Relaxed structures: I41/a CaMoO4(101) on C2/m In2Ge2O7(010)

2 cells of CaMoO4(101) on 2 of In2Ge2O7(010), with [11-1] along [100]; the film is strained by +3.0% and −3.3% in the plane and +0.5% along its normal. The learned potential PET-MAD placed the film on the substrate, for up to three pairs of terminations. DFT then relaxed up to 6 Å on each side of the interface, with the rest of the substrate held and the rest of the film rigid, and the same atoms of each slab alone.

The interface (16 Ca, 20 Ge, 20 In, 16 Mo and 134 O atoms), relaxed in r2SCAN+rVV10:
206
Lattice="-1.428 6.5385 0 -9.877 0 0 0 0 53.76" pbc="T T F"
O -9.164 1.854 6.696
O -4.225 1.854 6.696
O -7.083 4.686 6.691
O -2.145 4.686 6.691
In -5.653 3.272 6.906
In -0.715 3.272 6.906
O -7.407 0.001 7.775
O -2.469 0.001 7.775
Ge -8.254 1.478 8.16
Ge -3.316 1.478 8.16
Ge -7.989 5.064 8.159
Ge -3.05 5.064 8.159
O -6.879 2.545 8.456
O -1.941 2.545 8.456
O -9.364 3.999 8.457
O -4.426 3.999 8.457
O -9.211 1.473 9.642
O -4.273 1.473 9.642
O -7.033 5.066 9.642
O -2.095 5.066 9.642
In -5.653 3.271 10.057
In -0.714 3.271 10.057
In -4.939 0.001 11
In -0.001 0.001 11
O -6.326 1.701 11.285
O -1.387 1.701 11.285
O -9.919 4.838 11.286
O -4.98 4.838 11.286
O -8.661 0.591 12.72
O -3.723 0.591 12.72
Ge -7.331 1.733 12.72
Ge -2.392 1.733 12.72
O -8.122 3.269 12.72
O -3.183 3.269 12.72
Ge -8.913 4.805 12.72
Ge -3.974 4.805 12.72
O -7.582 5.948 12.72
O -2.644 5.948 12.72
O -6.359 1.696 14.184
O -1.421 1.696 14.184
O -9.884 4.842 14.184
O -4.946 4.842 14.184
In -4.938 0 14.425
In 0 0 14.425
In -5.652 3.269 15.419
In -0.714 3.269 15.419
O -9.17 1.573 15.66
O -4.232 1.573 15.66
O -7.073 4.966 15.66
O -2.135 4.966 15.66
O -7.408 0 17.124
O -2.469 0 17.124
Ge -8.199 1.536 17.124
Ge -3.26 1.536 17.124
O -6.869 2.679 17.124
O -1.93 2.679 17.124
O -9.375 3.86 17.124
O -4.436 3.86 17.124
Ge -8.045 5.003 17.124
Ge -3.106 5.003 17.124
O -9.17 1.573 18.588
O -4.232 1.573 18.588
O -7.073 4.966 18.588
O -2.135 4.966 18.588
In -5.652 3.269 18.829
In -0.714 3.269 18.829
In -4.938 0 19.824
In 0 0 19.824
O -6.359 1.696 20.064
O -1.421 1.696 20.064
O -9.884 4.842 20.064
O -4.946 4.842 20.064
O -8.661 0.591 21.528
O -3.723 0.591 21.528
Ge -7.331 1.733 21.528
Ge -2.392 1.733 21.528
O -8.122 3.269 21.528
O -3.183 3.269 21.528
Ge -8.913 4.805 21.528
Ge -3.974 4.805 21.528
O -7.582 5.948 21.528
O -2.644 5.948 21.528
O -6.291 1.704 22.942
O -1.419 1.703 22.985
O -9.947 4.81 22.961
O -4.94 4.862 22.98
In -4.913 0.013 23.246
In -1.452 6.521 23.233
In -5.606 3.263 24.149
In -0.743 3.27 24.27
O -7.196 5.003 24.375
O -9.169 1.5 24.482
O -4.23 1.449 24.655
O -2.07 5.089 24.666
O -6.853 2.502 25.709
O -4.441 4.008 25.754
O -1.803 2.474 25.913
O -9.341 3.874 25.915
Ge -8.034 5.064 25.913
Ge -8.267 1.49 25.966
Ge -3.249 1.497 26.136
Ge -3.063 5.056 26.125
O -8.93 6.498 26.416
O -3.928 6.512 26.544
O -6.952 4.99 27.248
In -5.785 3.313 27.278
O -9.05 1.641 27.519
O -4.156 2.039 27.565
O -2.18 4.55 27.557
In -10.456 3.17 27.652
Ca -7.575 0.307 29.004
O -6.938 2.719 28.991
O -1.501 2.142 29.338
Ca -3.328 3.443 29.347
O -3.503 5.849 29.366
O -9.696 4.284 29.641
O -7.226 5.479 29.863
O -3.886 1.206 30.227
Mo -1.371 0.566 30.283
O -9.471 0.344 30.353
Mo -6.849 3.883 30.396
O -5.116 3.871 30.749
O -6.554 1.272 31.182
O -2.223 4.37 31.196
Mo -10.357 4.187 31.334
Mo -4.849 0.992 31.659
O -7.848 3.561 31.837
O -1.968 0.362 31.96
O -10.278 2.587 32.1
O -9.705 5.431 32.431
O -6.099 5.907 32.379
Ca -8.401 1.307 32.67
Ca -4.11 4.678 32.748
O -4.151 2.218 32.759
O -6.359 0.936 33.93
Ca -2.059 1.78 33.871
O -2.076 4.202 33.93
Ca -7.733 5.009 33.878
O -0.155 0.484 34.328
O -5.808 3.753 34.328
O -8.361 2.722 34.692
O -4.137 5.992 34.692
Mo -5.647 2.138 35.055
Mo -1.422 5.407 35.055
O -3.916 1.94 35.385
O -9.569 5.209 35.385
O -1.026 2.753 35.937
O -6.678 6.022 35.937
Mo -9.173 2.549 36.266
Mo -4.949 5.818 36.266
O -6.459 1.964 36.631
O -2.234 5.233 36.631
O -9.015 0.935 36.996
O -4.79 4.204 36.996
O -2.855 0.486 37.401
Ca -2.89 2.915 37.448
O -8.507 3.755 37.401
Ca -8.543 6.184 37.448
Ca -0.813 0.056 38.629
Ca -6.465 3.325 38.629
O -0.845 2.485 38.672
O -6.497 5.755 38.672
O -4.568 2.035 39.084
O -10.22 5.305 39.084
O -7.121 1.005 39.448
O -2.897 4.274 39.448
Mo -4.407 0.42 39.812
Mo -10.059 3.69 39.812
O -2.676 0.222 40.141
O -8.329 3.491 40.141
O -9.663 1.035 40.693
O -5.438 4.304 40.693
Mo -7.933 0.831 41.022
Mo -3.709 4.1 41.022
O -5.219 0.246 41.387
O -0.994 3.515 41.387
O -3.55 2.486 41.752
O -9.203 5.755 41.752
O -7.249 2.04 42.132
O -3.025 5.309 42.132
Ca -1.639 1.219 42.228
Ca -7.292 4.488 42.228
Ca -5.185 1.603 43.358
Ca -10.838 4.873 43.358
O -9.503 0.763 43.452
O -5.279 4.032 43.452
O -3.265 0.366 43.831
O -8.917 3.636 43.831
O -1.531 2.641 44.308
O -7.184 5.911 44.308
Mo -8.819 2.006 44.54
Mo -4.595 5.275 44.54
O -7.064 1.806 44.816
O -2.84 5.076 44.816
O -4.162 2.513 45.525
O -9.815 5.782 45.525
Mo -2.409 2.478 45.872
Mo -8.062 5.747 45.872
O -9.526 1.791 46.131
O -5.301 5.06 46.131
Ca -6.096 2.774 46.622
Ca -1.872 6.043 46.622
O -2.172 0.926 46.661
O -7.824 4.196 46.661
O -6.261 0.472 47.041
O -2.037 3.741 47.041

The strained slab of I41/a CaMoO4(101) alone (16 Ca, 16 Mo and 64 O atoms), relaxed in r2SCAN+rVV10:
96
Lattice="-1.428 6.5385 0 -9.877 0 0 0 0 32" pbc="T T F"
O -7.316 2.507 7.002
O -3.091 5.776 7.002
Ca -7.476 0.204 7.403
O -1.529 2.046 7.403
Ca -3.251 3.473 7.403
O -7.182 5.316 7.403
O -4.053 1.172 7.921
O -9.706 4.441 7.921
Mo -1.283 0.491 8.181
Mo -6.936 3.76 8.181
O -9.403 0.454 8.52
O -5.178 3.724 8.519
O -6.52 1.169 9.222
O -2.295 4.439 9.222
Mo -4.763 0.973 9.506
Mo -10.415 4.243 9.507
O -2.152 0.33 9.747
O -7.804 3.599 9.746
O -10.308 2.61 10.208
O -6.083 5.879 10.208
O -4.071 2.214 10.593
O -9.723 5.483 10.593
Ca -8.39 1.371 10.683
Ca -4.166 4.64 10.684
Ca -2.056 1.761 11.813
Ca -7.708 5.03 11.813
O -6.315 0.939 11.901
O -2.091 4.208 11.901
O -0.145 0.491 12.29
O -5.797 3.76 12.29
O -8.351 2.73 12.653
O -4.127 5.999 12.653
Mo -5.636 2.145 13.017
Mo -1.412 5.415 13.017
O -3.906 1.947 13.346
O -9.559 5.216 13.346
O -1.016 2.76 13.899
O -6.668 6.029 13.899
Mo -9.163 2.556 14.227
Mo -4.938 5.825 14.227
O -6.448 1.971 14.592
O -2.224 5.24 14.592
O -9.004 0.942 14.958
O -4.78 4.211 14.958
O -2.844 0.493 15.363
Ca -2.88 2.922 15.409
O -8.497 3.762 15.363
Ca -8.532 6.191 15.409
Ca -0.802 0.063 16.59
O -0.834 2.493 16.634
Ca -6.455 3.332 16.59
O -6.487 5.762 16.634
O -4.557 2.042 17.046
O -10.21 5.312 17.046
O -7.111 1.012 17.41
O -2.886 4.281 17.41
Mo -4.396 0.428 17.773
Mo -10.049 3.697 17.773
O -2.666 0.229 18.103
O -8.318 3.499 18.103
O -9.652 1.042 18.655
O -5.428 4.311 18.655
Mo -7.923 0.838 18.984
Mo -3.698 4.107 18.984
O -5.208 0.253 19.349
O -0.984 3.523 19.349
O -3.54 2.494 19.714
O -9.192 5.763 19.714
O -7.239 2.047 20.093
O -3.014 5.316 20.093
Ca -1.629 1.226 20.189
Ca -7.281 4.495 20.189
Ca -5.175 1.611 21.32
Ca -10.827 4.88 21.32
O -9.493 0.77 21.414
O -5.268 4.04 21.414
O -3.254 0.374 21.793
O -8.907 3.643 21.793
O -1.521 2.649 22.27
O -7.173 5.918 22.27
Mo -8.809 2.013 22.502
Mo -4.584 5.283 22.502
O -7.054 1.813 22.778
O -2.829 5.083 22.778
O -4.152 2.52 23.487
O -9.804 5.789 23.487
Mo -2.399 2.485 23.834
Mo -8.051 5.754 23.834
O -9.516 1.798 24.092
O -5.291 5.067 24.092
O -2.162 0.934 24.622
Ca -6.086 2.781 24.584
O -7.814 4.203 24.622
Ca -1.861 6.05 24.584
O -6.251 0.479 25.003
O -2.027 3.748 25.003
